Relaxed structures from a DFT study of the reaction Si-H + HBr → Si-Br + H2 of one molecule with one Si-H bond in hydrogenated amorphous silicon nitride (SiN:H) with 20% H (modelled as Si44N62H26)

They can include metastable forms, forms that only their symmetry keeps from distorting, and reference structures, such as a clean host or a free molecule. Many lattices were held, and may come from another functional. Learned potentials proposed many of the starting structures, and made any amorphous part.

A cell of the film after the reaction, with the volatile product taken out (1 Br, 25 H, 62 N and 44 Si atoms), relaxed in r2SCAN+rVV10:
132
Lattice="11.4759 -0.229 0.0506 -0.2291 11.1888 0.0693 0.0506 0.0698 11.2441" pbc="T T T"
N 0.884 4.022 0.118
Si 1.296 8.486 0.066
N 10.567 1.563 0.306
H 2.848 1.717 0.266
Si 6.847 8.462 0.315
N 8.314 9.407 0.317
N 1.094 6.845 0.513
N 5.585 9.657 0.523
H 0.214 9.341 0.594
H 8.77 4.018 0.689
N 2.849 8.976 0.693
N 9.775 4.146 0.821
N 2.543 1.89 1.219
H 6.143 6.591 1.418
Si 1.498 3.251 1.531
H 5.031 1.129 1.654
N 6.654 7.435 1.656
Si 10.41 1.206 1.95
Si 8.823 9.702 2.006
Si 1.259 6.289 2.127
N 4.66 0.359 2.218
Si 5.518 10.141 2.233
N 2 4.709 2.341
Si 9.908 4.873 2.385
Si 2.866 8.991 2.434
N 10.299 10.647 2.352
Si 2.942 0.764 2.471
H 9.082 1.591 2.484
N 0.205 2.424 2.509
N 8.305 5.558 2.705
N 11.098 6.127 2.724
N 9.096 8.188 2.753
N 7.235 10.199 2.838
N 1.842 10.417 2.787
H 4.875 6.311 2.88
Si 7.751 7.155 2.9
H 2.764 4.675 3.013
N 2.231 7.45 2.971
N 4.527 8.972 3.068
Si 0.174 10.427 3.441
Si 10.345 7.406 3.652
N 2.485 1.836 3.781
Si 5.169 7.459 3.769
Si 0.81 2.051 4.037
N 9.777 4.001 3.959
H 4.733 0.784 4.219
Si 8.568 5.165 4.34
N 6.807 7.329 4.391
N 11.207 8.727 4.354
H 7.293 1.669 4.455
N 0.4 0.462 4.626
Si 2.558 7.23 4.631
Si 7.488 10.607 4.557
N 6.857 0.826 4.823
N 9.264 -0.004 4.931
N 9.526 6.538 4.901
H 9.777 10.499 5.017
N 4.191 7.086 5.12
N 4.4 0.782 5.185
H 5.476 4.817 5.196
H 7.445 4.79 5.167
N 0.51 3.26 5.259
N 1.787 5.862 5.345
N 2.098 8.725 5.346
Si 3.084 1.738 5.371
Si 10.329 3.59 5.524
N 3.329 3.392 5.793
Si 1.827 4.214 5.856
Si 0.494 8.82 5.882
N 7.149 9.519 5.907
H 2.794 9.089 5.989
Si 5.765 1.074 6.119
N 8.947 2.675 6.088
Si 7.16 7.812 6.087
Si 9.24 1.009 6.318
Si 4.868 4.006 6.264
Si 0.597 0.405 6.355
Si 9.959 6.417 6.543
N 2.064 1.183 6.623
N 6.013 2.742 6.622
Si 4.377 6.835 6.794
N 0.008 7.417 6.785
N 10.404 4.745 6.878
Si 1.421 6.463 6.928
Si 7.642 3.295 7.096
H 7.499 4.757 7.118
N 8.472 7.113 7.069
N 0.362 10.006 7.068
N 10.734 0.916 7.163
N 5.832 7.593 7.304
N 7.991 0.619 7.404
N 4.372 5.202 7.44
Si 6.902 10.342 7.424
N 2.837 7.33 7.481
N 5.335 11.044 7.461
H 2.328 1.417 7.576
N 1.534 4.718 7.592
H 8.217 7.074 8.056
H 4.205 1.669 8.285
Si 11.234 4.308 8.383
Si 3.1 4.947 8.59
N 8.002 2.922 8.746
Si 0.243 9.775 8.8
Si 5.006 0.59 8.86
Si 10.791 1.095 8.871
Si 6.007 8.172 8.938
N 7.245 9.451 8.869
Si 7.906 1.249 9.022
Si 2.836 7.73 9.131
N 10.908 2.809 9.232
N 0.605 0.247 9.293
H 7.566 3.54 9.425
N 10.16 8.989 9.373
N 11.255 5.474 9.549
H 10.107 7.972 9.497
N 9.296 0.385 9.606
N 4.368 8.433 9.555
N 1.472 8.745 9.572
N 2.591 6.098 9.742
N 6.427 0.939 9.807
H 2.764 11.088 9.811
Si 8.754 9.854 9.875
Br 3.97 3.48 10.007
N 3.744 11.052 10.099
N 6.788 7.379 10.248
H 0.786 0.341 10.297
Si 1.069 5.687 10.572
H 6.376 6.506 10.571
H 6.431 0.385 10.666
Si 4.155 9.574 10.887
H 9.963 1.075 10.982
Si 10.864 3.245 10.976

A cell of the film with the gas or its products, at a minimum along the reaction's path (1 Br, 27 H, 62 N and 44 Si atoms), relaxed in r2SCAN+rVV10:
134
Lattice="11.0636 -0.2972 -0.3035 -0.2843 11.68 0.162 -0.305 0.1654 11.3436" pbc="T T T"
N 9.287 0.955 0.142
N 4.542 8.791 0.312
Si 2.874 8.125 0.353
N 6.256 4.775 0.563
N 0.964 0.416 0.693
N 1.35 5.258 0.724
N 6.415 0.15 0.784
Si 4.815 1.036 0.888
N 10.332 3.456 0.96
Si 0.907 3.643 0.976
Si 1.678 10.726 0.998
Si 6.713 3.133 1.101
H 9.877 4.349 1.093
H 5.507 5.17 1.139
Si 10.459 8.143 1.211
Si 9.532 2.063 1.449
H 9.107 8.682 1.409
N 3.275 11.567 1.441
H 7.058 9.135 1.659
H 8.937 10.599 1.807
N 5.449 2.313 2.029
N 2.324 7.465 1.986
Si 4.908 8.806 2.03
N 0.515 9.691 1.986
N 1.884 2.73 2.101
N 8.118 2.778 2.106
N 10.593 6.664 2.08
Si 1.103 6.2 2.156
Si 1.138 1.18 2.279
H 4.954 7.385 2.425
N 6.414 9.453 2.399
Si 6.751 11.147 2.445
H 7.658 5.418 2.507
N 8.414 11.147 2.489
N 10.641 1.251 2.562
N 3.668 9.541 3.109
Si 3.226 11.243 3.119
H 3.705 4.285 3.16
N 8.334 5.243 3.255
H 7.768 8.204 3.255
Si 2.358 3.732 3.418
Si 9.456 6.519 3.424
Si 9.778 0.116 3.469
N 1.216 5.062 3.499
Si 2.628 8.233 3.54
N 1.546 11.574 3.465
Si 0.565 10.152 3.627
Si 5.782 1.772 3.674
Si 8.42 3.573 3.686
N 6.698 0.282 3.755
N 4.228 0.789 3.825
N 8.632 7.972 3.755
N 10.25 10.356 4.127
N 1.23 8.768 4.439
N 7.158 2.823 4.567
N 9.973 3.482 4.57
N 10.501 6.252 4.752
Si 9.087 9.242 4.793
N 9.172 0.799 4.924
N 2.316 2.777 4.859
Si 0.168 5.026 4.923
Br 3.823 6.923 4.912
Si 3.521 1.562 5.117
Si 7.628 0.012 5.209
H 6.853 9.428 5.245
H 4.799 3.517 5.263
N 4.968 2.511 5.359
N 7.68 10.009 5.396
Si 9.925 2.163 5.727
Si 0.258 7.929 5.662
N 10.08 8.623 6.039
Si 6.562 2.386 6.144
N 1.186 4.859 6.315
Si 1.78 3.272 6.433
H 7.3 6.571 6.355
H -0.141 11.568 6.445
N 3.242 0.652 6.531
N 6.804 0.658 6.623
H 2.517 11.414 6.676
H 8.97 2.461 6.827
H 1.768 9.999 6.833
N 0.415 2.302 6.854
H 6.79 6.642 6.897
N 1.282 7.523 6.921
H 6.757 3.336 7.242
N -0.294 11.448 7.445
N 3.207 3.203 7.459
Si 10.105 9.592 7.465
Si 1.488 5.989 7.571
H 7.813 9.191 7.625
Si 1.64 8.918 7.823
Si 3.474 1.527 7.968
N 3.192 6 8.043
Si 0.5 1.16 8.164
N 8.556 9.551 8.217
H 4.683 9.763 8.185
Si 6.269 0.088 8.297
N 5.112 1.412 8.621
Si 3.635 4.451 8.579
N 3.113 8.739 8.636
H 9.462 1.082 8.727
N 0.255 9.217 8.787
N 5.379 10.124 8.84
N 2.074 1.35 9.006
N 10.415 1.122 9.1
N 0.614 5.761 9.063
H -0.294 6.218 9.1
N 5.222 4.277 9.228
Si 3.592 7.191 9.218
H 3.101 9.457 9.373
N 7.542 0.055 9.505
N 5.239 7.174 9.761
Si 8.167 10.183 9.752
Si 5.287 2.645 9.879
N 2.624 4.23 9.933
H 7.398 5.685 9.859
H 0.096 2.981 10.201
Si 5.969 5.564 10.208
Si 2.329 2.559 10.302
Si 5.479 8.913 10.27
Si -0.026 9.441 10.418
N 9.773 10.377 10.444
Si 1.652 5.56 10.462
N 2.588 6.987 10.608
Si 10.351 0.381 10.685
H 10.525 6.859 10.729
N 7.123 9.158 10.716
N 3.931 2.153 10.906
N 6.678 2.536 10.858
N 10.313 7.832 10.91
Si 7.342 0.931 10.999
N 0.786 2.887 10.952
H 7.616 8.333 11.062
N 1.587 9.695 11.13

A cell of the film after the reaction, with the volatile product taken out (1 Br, 25 H, 62 N and 44 Si atoms), relaxed in r2SCAN+rVV10:
132
Lattice="11.0636 -0.2972 -0.3035 -0.2843 11.68 0.162 -0.305 0.1654 11.3436" pbc="T T T"
N 9.289 0.963 0.151
N 4.544 8.802 0.322
Si 2.876 8.135 0.362
N 6.259 4.784 0.572
N 0.964 0.426 0.703
N 1.351 5.269 0.734
N 6.416 0.16 0.793
Si 4.816 1.046 0.897
N 10.333 3.464 0.968
Si 0.908 3.653 0.985
Si 1.68 10.736 1.006
Si 6.715 3.142 1.109
H 9.878 4.358 1.106
H 5.518 5.186 1.151
Si 10.462 8.153 1.221
H 9.11 8.694 1.417
N 3.275 11.577 1.45
Si 9.533 2.071 1.458
H 7.059 9.146 1.667
H 8.939 10.609 1.817
N 5.45 2.323 2.038
N 2.326 7.475 1.996
Si 4.91 8.817 2.039
N 0.519 9.701 1.996
N 1.886 2.74 2.11
N 8.12 2.786 2.115
N 10.596 6.675 2.091
Si 1.105 6.21 2.166
Si 1.14 1.19 2.288
H 4.955 7.396 2.435
N 6.416 9.463 2.408
H 7.669 5.424 2.505
Si 6.753 11.157 2.454
N 8.416 11.157 2.499
N 10.642 1.261 2.572
N 3.669 9.552 3.118
Si 3.226 11.254 3.129
H 3.706 4.295 3.172
N 8.339 5.25 3.26
H 7.773 8.215 3.259
Si 2.359 3.742 3.428
Si 9.458 6.529 3.434
Si 9.78 0.126 3.478
N 1.217 5.072 3.509
Si 2.63 8.244 3.549
N 1.547 11.585 3.476
Si 0.567 10.163 3.636
Si 5.783 1.782 3.683
Si 8.422 3.582 3.695
N 6.699 0.291 3.765
N 4.229 0.799 3.834
N 8.634 7.982 3.763
N 10.252 10.366 4.136
N 1.231 8.778 4.449
N 7.159 2.832 4.575
N 9.974 3.491 4.58
N 10.503 6.262 4.761
Si 9.089 9.252 4.801
N 9.174 0.808 4.935
N 2.317 2.787 4.869
Si 0.17 5.036 4.932
Br 3.823 6.933 4.923
Si 3.522 1.572 5.126
Si 7.63 0.022 5.218
H 6.852 9.445 5.225
H 4.801 3.526 5.273
N 4.97 2.521 5.369
N 7.68 10.017 5.402
Si 9.927 2.173 5.737
Si 0.259 7.938 5.671
N 10.082 8.634 6.048
Si 6.563 2.394 6.152
N 1.188 4.869 6.324
Si 1.781 3.282 6.443
N 3.243 0.662 6.541
H -0.132 11.578 6.454
N 6.806 0.667 6.632
H 2.525 11.421 6.685
H 8.97 2.471 6.836
H 1.77 10.008 6.843
N 0.416 2.313 6.865
N 1.283 7.533 6.931
H 6.758 3.344 7.25
N 3.209 3.213 7.468
Si 10.108 9.603 7.473
N -0.289 11.458 7.454
Si 1.49 5.999 7.58
H 7.811 9.233 7.62
Si 1.641 8.927 7.832
Si 3.476 1.537 7.978
N 3.195 6.01 8.052
Si 0.502 1.17 8.174
N 8.557 9.567 8.223
H 4.688 9.771 8.193
Si 6.27 0.098 8.306
N 5.114 1.422 8.63
Si 3.637 4.461 8.588
N 3.115 8.749 8.645
H 9.464 1.097 8.738
N 0.256 9.227 8.796
N 5.381 10.134 8.85
N 2.076 1.36 9.017
N 10.418 1.13 9.111
N 0.617 5.77 9.073
H -0.289 6.231 9.109
N 5.225 4.287 9.236
Si 3.593 7.201 9.227
H 3.104 9.468 9.381
N 7.543 0.066 9.514
N 5.24 7.184 9.772
Si 8.168 10.193 9.761
Si 5.29 2.655 9.888
N 2.628 4.241 9.943
H 7.4 5.695 9.868
H 0.093 2.975 10.214
Si 5.971 5.574 10.216
Si 2.332 2.57 10.312
Si 5.481 8.922 10.279
Si -0.024 9.449 10.428
Si 1.654 5.569 10.472
N 9.774 10.384 10.454
N 2.588 6.997 10.617
Si 10.351 0.387 10.695
H 10.531 6.868 10.742
N 7.125 9.168 10.725
N 3.934 2.163 10.915
N 6.68 2.546 10.867
N 10.315 7.841 10.92
Si 7.343 0.941 11.008
N 0.789 2.899 10.961
H 7.618 8.344 11.072
N 1.588 9.705 11.139

A cell of the film with the gas or its products, at a minimum along the reaction's path (1 Br, 27 H, 62 N and 44 Si atoms), relaxed in r2SCAN+rVV10:
134
Lattice="11.0636 -0.2972 -0.3035 -0.2843 11.68 0.162 -0.305 0.1654 11.3436" pbc="T T T"
N 9.321 0.917 0.135
Si 2.9 8.084 0.346
N 4.581 8.71 0.354
N 6.293 4.731 0.559
N 1.005 0.39 0.678
N 1.364 5.226 0.692
N 6.441 0.101 0.781
Si 4.839 0.989 0.889
N 10.374 3.416 0.984
Si 0.94 3.609 0.965
H 9.89 4.304 1.004
Si 1.71 10.69 0.983
Si 6.742 3.087 1.099
H 5.56 5.142 1.144
Si 10.491 8.112 1.2
Si 9.564 2.022 1.447
H 9.138 8.649 1.399
N 3.309 11.506 1.443
H 7.056 9.09 1.642
H 8.962 10.562 1.799
N 2.326 7.443 1.942
N 5.478 2.268 2.026
N 0.537 9.671 1.966
N 1.922 2.7 2.09
N 8.148 2.738 2.099
Si 1.125 6.17 2.126
N 10.615 6.627 2.064
Si 4.919 8.743 2.087
Si 1.175 1.146 2.27
N 6.436 9.4 2.406
Si 6.774 11.095 2.446
H 7.693 5.373 2.495
N 8.438 11.111 2.478
N 10.674 1.209 2.553
H 4.942 7.333 2.555
Si 3.251 11.184 3.127
H 3.746 4.273 3.17
N 8.364 5.204 3.249
H 7.804 8.176 3.247
N 3.687 9.483 3.156
Si 2.397 3.705 3.406
Si 9.486 6.482 3.416
Si 9.802 0.081 3.461
N 1.261 5.039 3.479
Si 2.624 8.156 3.541
N 1.572 11.542 3.46
Si 0.581 10.127 3.611
Si 5.815 1.726 3.672
Si 8.454 3.535 3.68
N 8.666 7.936 3.748
N 6.729 0.235 3.755
N 4.26 0.739 3.816
N 10.27 10.325 4.122
H 3.24 7.127 4.394
N 1.224 8.748 4.414
N 7.2 2.775 4.562
N 10.014 3.445 4.556
N 10.537 6.212 4.74
N 2.353 2.738 4.841
Si 9.12 9.203 4.79
N 9.202 0.764 4.919
Si 0.208 4.991 4.898
Si 3.557 1.523 5.102
Si 7.66 -0.03 5.209
H 4.859 3.478 5.25
N 5.008 2.467 5.34
H 6.895 9.375 5.293
N 7.719 9.969 5.401
Si 0.293 7.898 5.635
Si 9.959 2.128 5.715
Br 5.774 6.304 5.832
N 10.116 8.578 6.034
Si 6.598 2.343 6.138
N 1.249 4.824 6.281
Si 1.819 3.228 6.415
H -0.117 11.521 6.446
N 3.272 0.617 6.519
N 6.837 0.613 6.624
H 4.576 6.276 6.695
H 2.559 11.375 6.66
N 0.451 2.267 6.842
H 9.008 2.433 6.817
H 1.804 9.978 6.827
N 1.369 7.493 6.862
H 6.786 3.284 7.243
N 3.251 3.162 7.44
N -0.269 11.406 7.449
Si 1.543 5.96 7.527
Si 10.136 9.542 7.46
H 7.848 9.106 7.64
Si 1.681 8.881 7.799
Si 3.509 1.485 7.958
N 3.271 5.97 7.995
Si 0.529 1.125 8.154
N 8.589 9.492 8.219
H 4.749 9.694 8.188
Si 6.303 0.043 8.299
N 5.14 1.363 8.623
Si 3.679 4.402 8.562
N 3.159 8.696 8.607
H 9.493 1.054 8.72
N 0.294 9.152 8.768
N 5.417 10.076 8.86
N 2.105 1.317 8.993
N 0.663 5.751 9.018
H -0.192 6.304 9.049
N 10.447 1.097 9.092
N 5.255 4.231 9.229
Si 3.635 7.159 9.216
H 3.159 9.424 9.334
N 7.578 0.012 9.505
H 7.433 5.639 9.85
N 5.275 7.132 9.768
Si 8.203 10.139 9.75
Si 5.315 2.597 9.88
N 2.644 4.204 9.895
H 0.121 2.936 10.191
Si 6.006 5.518 10.205
Si 2.358 2.527 10.286
Si 5.52 8.866 10.297
Si 1.674 5.53 10.436
Si 0.017 9.402 10.402
N 9.817 10.343 10.423
N 2.613 6.953 10.582
Si 10.386 0.347 10.675
H 10.538 6.822 10.719
N 7.166 9.117 10.73
N 3.952 2.119 10.908
N 6.704 2.489 10.858
N 0.82 2.862 10.936
N 10.349 7.8 10.899
Si 7.373 0.885 11
H 7.664 8.3 11.086
N 1.627 9.664 11.109

A cell of the film with the gas or its products, at a minimum along the reaction's path (1 Br, 27 H, 62 N and 44 Si atoms), relaxed in r2SCAN+rVV10:
134
Lattice="11.0636 -0.2972 -0.3035 -0.2843 11.68 0.162 -0.305 0.1654 11.3436" pbc="T T T"
N 9.341 0.936 0.214
Si 2.921 8.091 0.426
N 4.599 8.727 0.43
N 6.467 4.772 0.613
N 1.333 5.272 0.748
N 6.462 0.111 0.847
N 1.033 0.413 0.762
H 4.003 4.194 0.84
Si 4.865 1.01 0.955
Si 0.955 3.65 1.05
H 3.797 4.893 0.974
N 10.386 3.435 1.061
H 9.91 4.324 1.143
Si 1.732 10.707 1.056
Si 6.792 3.103 1.166
H 5.818 5.256 1.238
Si 10.499 8.146 1.278
Si 9.589 2.036 1.528
H 9.151 8.691 1.482
N 3.328 11.531 1.509
H 7.068 9.124 1.71
H 8.981 10.603 1.877
N 2.342 7.459 2.033
N 0.554 9.697 2.042
N 5.517 2.274 2.083
N 10.621 6.663 2.147
N 8.174 2.736 2.192
N 1.97 2.755 2.186
Si 1.122 6.201 2.198
Si 4.935 8.781 2.16
Si 1.212 1.176 2.35
H 7.786 5.357 2.491
N 6.456 9.431 2.483
Si 6.793 11.126 2.522
N 10.71 1.236 2.634
H 4.96 7.381 2.639
N 8.457 11.151 2.559
N 3.7 9.519 3.225
Si 3.268 11.214 3.191
N 8.389 5.215 3.307
H 7.822 8.208 3.313
Si 9.825 0.113 3.541
Si 2.352 3.725 3.546
Si 9.493 6.506 3.494
N 1.593 11.568 3.54
Br 4.318 4.872 3.62
N 1.225 5.05 3.554
Si 2.637 8.195 3.627
Si 0.594 10.157 3.685
N 6.738 0.254 3.838
Si 5.828 1.747 3.75
Si 8.458 3.55 3.766
N 8.673 7.959 3.827
N 4.267 0.776 3.874
N 10.285 10.352 4.198
H 3.258 7.218 4.526
N 1.228 8.778 4.488
N 7.193 2.8 4.649
N 10.01 3.466 4.657
N 10.538 6.241 4.825
N 2.351 2.723 4.934
Si 9.136 9.227 4.865
N 9.216 0.789 4.997
Si 0.194 5.015 4.998
Si 3.568 1.506 5.193
Si 7.677 -0.012 5.288
H 6.902 9.415 5.297
H 4.85 3.428 5.367
N 5.021 2.421 5.479
N 7.73 9.987 5.472
Si 0.305 7.926 5.712
Si 9.965 2.147 5.81
N 10.127 8.604 6.111
Si 6.612 2.339 6.232
N 1.257 4.84 6.36
Si 1.827 3.244 6.509
H -0.105 11.543 6.523
N 3.274 0.6 6.606
N 6.87 0.617 6.715
H 2.494 11.391 6.767
N 0.457 2.287 6.931
H 9.013 2.439 6.912
N 1.381 7.517 6.933
H 1.813 9.991 6.903
H 6.814 3.292 7.327
N 3.264 3.167 7.514
Si 10.153 9.563 7.539
N -0.254 11.425 7.525
Si 1.564 5.987 7.603
H 7.861 9.164 7.707
Si 1.7 8.896 7.877
Si 3.52 1.492 8.034
N 3.271 5.987 8.077
Si 0.539 1.141 8.237
N 8.608 9.517 8.299
H 4.727 9.735 8.294
Si 6.322 0.054 8.382
Si 3.672 4.427 8.627
N 5.153 1.376 8.7
N 3.17 8.715 8.696
H 9.506 1.076 8.808
N 0.31 9.171 8.847
N 5.428 10.095 8.945
N 2.115 1.321 9.072
N 0.647 5.808 9.082
H -0.168 6.419 9.112
N 10.463 1.119 9.174
N 5.239 4.252 9.327
Si 3.656 7.165 9.278
H 3.144 9.424 9.442
N 7.601 0.027 9.582
H 7.453 5.657 9.796
N 5.297 7.15 9.843
Si 8.226 10.158 9.833
N 2.583 4.204 9.915
Si 5.323 2.615 9.953
Si 6.054 5.537 10.25
H 0.141 2.992 10.295
Si 2.355 2.54 10.353
Si 5.537 8.881 10.371
Si 1.661 5.563 10.487
Si 0.035 9.419 10.481
N 9.841 10.366 10.505
N 2.635 6.963 10.659
Si 10.411 0.374 10.757
H 10.531 6.843 10.808
N 7.185 9.135 10.807
N 6.72 2.5 10.922
N 3.957 2.15 10.982
N 0.826 2.863 11.046
N 10.355 7.825 10.979
Si 7.394 0.9 11.073
H 7.681 8.312 11.153
N 1.646 9.675 11.189

A cell of the film after the reaction, with the volatile product taken out (1 Br, 25 H, 62 N and 44 Si atoms), relaxed in r2SCAN+rVV10:
132
Lattice="11.0636 -0.2972 -0.3035 -0.2843 11.68 0.162 -0.305 0.1654 11.3436" pbc="T T T"
N 9.341 0.924 0.215
Si 2.921 8.101 0.435
N 4.599 8.736 0.437
N 6.332 4.737 0.613
N 6.471 0.09 0.836
N 1.023 0.415 0.758
N 1.389 5.258 0.784
Si 4.877 0.987 0.945
N 10.382 3.433 1.009
Si 0.961 3.643 1.039
Si 1.728 10.711 1.061
Si 6.771 3.093 1.16
H 9.93 4.325 1.17
H 5.58 5.13 1.187
Si 10.503 8.138 1.278
Si 9.585 2.043 1.514
H 9.15 8.675 1.472
N 3.326 11.531 1.513
H 7.066 9.109 1.708
H 8.991 10.588 1.881
N 2.337 7.478 2.042
N 0.547 9.7 2.046
N 5.525 2.239 2.077
N 10.626 6.655 2.148
N 1.954 2.739 2.182
N 8.175 2.757 2.176
Si 1.136 6.203 2.214
Si 4.934 8.783 2.167
Si 1.197 1.172 2.347
N 6.462 9.419 2.485
Si 6.8 11.113 2.515
N 10.697 1.243 2.63
H 7.715 5.389 2.561
H 4.95 7.385 2.649
N 8.463 11.136 2.559
N 3.705 9.526 3.238
Si 3.266 11.221 3.197
N 8.376 5.223 3.326
H 7.829 8.219 3.31
Br 4.285 4.847 3.369
Si 9.822 0.114 3.539
Si 2.333 3.721 3.527
Si 9.493 6.508 3.495
N 1.59 11.572 3.537
N 1.217 5.049 3.565
Si 2.643 8.201 3.635
Si 5.832 1.735 3.74
Si 0.595 10.157 3.69
N 6.74 0.242 3.829
Si 8.454 3.552 3.76
N 8.681 7.967 3.823
N 4.268 0.78 3.887
N 10.29 10.36 4.206
H 3.264 7.211 4.525
N 1.232 8.779 4.496
N 7.19 2.789 4.634
N 10.004 3.468 4.657
N 10.535 6.245 4.829
N 2.36 2.751 4.936
Si 9.141 9.231 4.866
N 9.213 0.789 4.996
Si 0.189 5.018 5.006
Si 3.571 1.53 5.194
Si 7.675 -0.014 5.282
H 6.905 9.413 5.289
H 4.854 3.46 5.357
N 5.015 2.455 5.478
N 7.731 9.985 5.473
Si 0.306 7.926 5.719
Si 9.965 2.145 5.809
N 10.131 8.609 6.113
Si 6.609 2.344 6.223
N 1.245 4.847 6.37
Si 1.826 3.257 6.515
H -0.104 11.554 6.53
N 3.27 0.624 6.605
N 6.861 0.619 6.702
H 2.497 11.411 6.761
N 0.459 2.29 6.931
H 9.014 2.434 6.913
N 1.375 7.513 6.947
H 1.817 9.991 6.902
H 6.833 3.297 7.311
N 3.253 3.186 7.533
Si 10.157 9.568 7.542
N -0.251 11.433 7.533
Si 1.562 5.983 7.62
H 7.865 9.17 7.692
Si 1.699 8.899 7.879
Si 3.524 1.506 8.037
N 3.267 5.988 8.094
Si 0.549 1.148 8.244
N 8.608 9.515 8.293
H 4.725 9.736 8.295
Si 6.322 0.055 8.374
Si 3.7 4.437 8.643
N 5.164 1.384 8.683
N 3.17 8.722 8.698
H 9.515 1.103 8.818
N 0.313 9.18 8.848
N 5.427 10.098 8.943
N 2.125 1.337 9.08
N 0.686 5.752 9.11
H -0.233 6.187 9.145
N 10.472 1.122 9.186
N 5.288 4.249 9.286
Si 3.651 7.175 9.285
H 3.142 9.432 9.443
N 7.605 0.026 9.571
N 5.293 7.152 9.844
Si 8.222 10.153 9.825
Si 5.348 2.617 9.942
H 7.458 5.671 9.904
N 2.7 4.226 10.008
H 0.142 2.894 10.296
Si 6.034 5.536 10.268
Si 2.397 2.551 10.37
Si 5.534 8.883 10.374
Si 1.708 5.548 10.524
Si 0.038 9.415 10.482
N 9.836 10.355 10.502
N 2.636 6.978 10.669
Si 10.402 0.352 10.758
H 10.568 6.84 10.804
N 7.184 9.132 10.803
N 6.738 2.495 10.919
N 3.992 2.124 10.971
N 0.865 2.89 11.025
N 10.367 7.817 10.98
Si 7.398 0.892 11.066
H 7.68 8.309 11.148
N 1.645 9.681 11.194

A cell of the film after the gas was taken out (26 H, 62 N and 44 Si atoms), relaxed in r2SCAN+rVV10:
132
Lattice="11.0636 -0.2972 -0.3035 -0.2843 11.68 0.162 -0.305 0.1654 11.3436" pbc="T T T"
N 9.323 0.918 0.134
Si 2.904 8.079 0.347
N 4.584 8.711 0.355
N 6.284 4.73 0.562
N 1.007 0.385 0.68
N 1.376 5.223 0.695
N 6.444 0.104 0.78
Si 4.841 0.987 0.886
N 10.376 3.418 0.98
Si 0.944 3.608 0.964
H 9.898 4.309 1.024
Si 1.713 10.686 0.983
Si 6.741 3.087 1.098
H 5.531 5.123 1.134
Si 10.495 8.108 1.198
Si 9.567 2.024 1.444
H 9.142 8.646 1.398
N 3.312 11.502 1.442
H 7.057 9.097 1.64
H 8.965 10.562 1.8
N 2.336 7.439 1.95
N 5.477 2.267 2.025
N 0.542 9.665 1.968
N 1.924 2.698 2.091
N 8.149 2.736 2.098
Si 1.133 6.167 2.128
N 10.622 6.626 2.064
Si 4.922 8.747 2.084
Si 1.177 1.144 2.27
N 6.439 9.405 2.406
Si 6.777 11.1 2.444
H 7.709 5.371 2.475
N 8.441 11.111 2.479
N 10.676 1.211 2.552
H 4.953 7.338 2.558
Si 3.253 11.183 3.125
H 3.746 4.267 3.181
N 8.371 5.203 3.238
H 7.818 8.182 3.23
N 3.693 9.483 3.159
Si 2.395 3.699 3.41
Si 9.491 6.481 3.412
Si 9.806 0.083 3.46
N 1.262 5.036 3.483
Si 2.631 8.156 3.546
N 1.575 11.539 3.46
Si 0.585 10.124 3.611
Si 5.811 1.726 3.67
Si 8.454 3.536 3.677
N 8.67 7.937 3.746
N 6.73 0.238 3.755
N 4.26 0.737 3.816
N 10.274 10.326 4.12
H 3.263 7.137 4.407
N 1.229 8.744 4.417
N 7.191 2.786 4.561
N 10.011 3.446 4.557
N 10.536 6.213 4.741
N 2.352 2.732 4.844
Si 9.123 9.205 4.787
N 9.203 0.767 4.917
Si 0.208 4.991 4.903
Si 3.551 1.511 5.104
Si 7.663 -0.026 5.207
H 6.889 9.396 5.225
N 5.001 2.457 5.348
H 4.827 3.461 5.262
N 7.716 9.97 5.393
Si 0.292 7.896 5.639
Si 9.959 2.13 5.716
N 10.114 8.58 6.033
Si 6.596 2.341 6.137
N 1.244 4.823 6.285
Si 1.817 3.23 6.418
H -0.11 11.523 6.442
N 3.271 0.609 6.523
N 6.839 0.615 6.623
H 2.547 11.371 6.671
N 0.45 2.267 6.843
H 9.005 2.433 6.816
H 1.799 9.974 6.824
N 1.36 7.491 6.869
H 6.78 3.292 7.236
N 3.248 3.161 7.441
N -0.265 11.408 7.444
Si 1.546 5.959 7.536
Si 10.139 9.547 7.459
H 7.845 9.15 7.623
Si 1.68 8.88 7.799
Si 3.507 1.486 7.958
N 3.252 5.966 8.008
Si 0.53 1.125 8.154
N 8.59 9.505 8.215
H 4.715 9.719 8.21
Si 6.302 0.046 8.302
N 5.141 1.369 8.619
Si 3.673 4.411 8.559
N 3.155 8.7 8.612
H 9.493 1.05 8.72
N 0.293 9.158 8.769
N 5.411 10.083 8.864
N 2.105 1.313 8.995
N 0.657 5.745 9.025
N 10.448 1.093 9.091
H -0.212 6.275 9.059
N 5.252 4.235 9.227
Si 3.634 7.153 9.199
H 3.138 9.415 9.352
N 7.58 0.015 9.503
N 5.276 7.134 9.762
Si 8.205 10.142 9.75
Si 5.314 2.601 9.879
N 2.646 4.195 9.902
H 7.43 5.637 9.862
H 0.123 2.936 10.192
Si 5.999 5.52 10.207
Si 2.358 2.523 10.288
Si 5.518 8.865 10.295
Si 1.681 5.529 10.434
Si 0.019 9.401 10.402
N 9.818 10.342 10.427
N 2.62 6.952 10.582
Si 10.389 0.347 10.675
H 10.547 6.822 10.717
N 7.165 9.12 10.726
N 3.955 2.114 10.906
N 6.705 2.491 10.857
N 0.818 2.853 10.941
N 10.351 7.798 10.897
Si 7.375 0.888 10.999
H 7.664 8.302 11.08
N 1.63 9.66 11.111
